Relaxed crystal structures

ScPtAl (P-62m), relaxed in r2SCAN:
{"group": "P-62m", "cell": {"a": 6.982, "c": 3.737}, "sites": [["Sc", "3f", 0.4086, 0, 0], ["Pt", "1a", 0, 0, 0], ["Pt", "2d", "1/3", "2/3", 0.5], ["Al", "3g", 0.7467, 0, 0.5]]}

ScPtAl (P-62m), relaxed in PBEsol:
{"group": "P-62m", "cell": {"a": 7.014, "c": 3.638}, "sites": [["Sc", "3f", 0.4073, 0, 0], ["Pt", "1a", 0, 0, 0], ["Pt", "2d", "1/3", "2/3", 0.5], ["Al", "3g", 0.7426, 0, 0.5]]}

ScPdIn (P-62m), relaxed in r2SCAN:
{"group": "P-62m", "cell": {"a": 7.644, "c": 3.444}, "sites": [["Sc", "3f", 0.3978, 0, 0], ["Pd", "1a", 0, 0, 0], ["Pd", "2d", "1/3", "2/3", 0.5], ["In", "3g", 0.7254, 0, 0.5]]}

ScPdAl (P-62m), relaxed in r2SCAN:
{"group": "P-62m", "cell": {"a": 7.302, "c": 3.407}, "sites": [["Sc", "3f", 0.4044, 0, 0], ["Pd", "1a", 0, 0, 0], ["Pd", "2d", "1/3", "2/3", 0.5], ["Al", "3g", 0.7375, 0, 0.5]]}
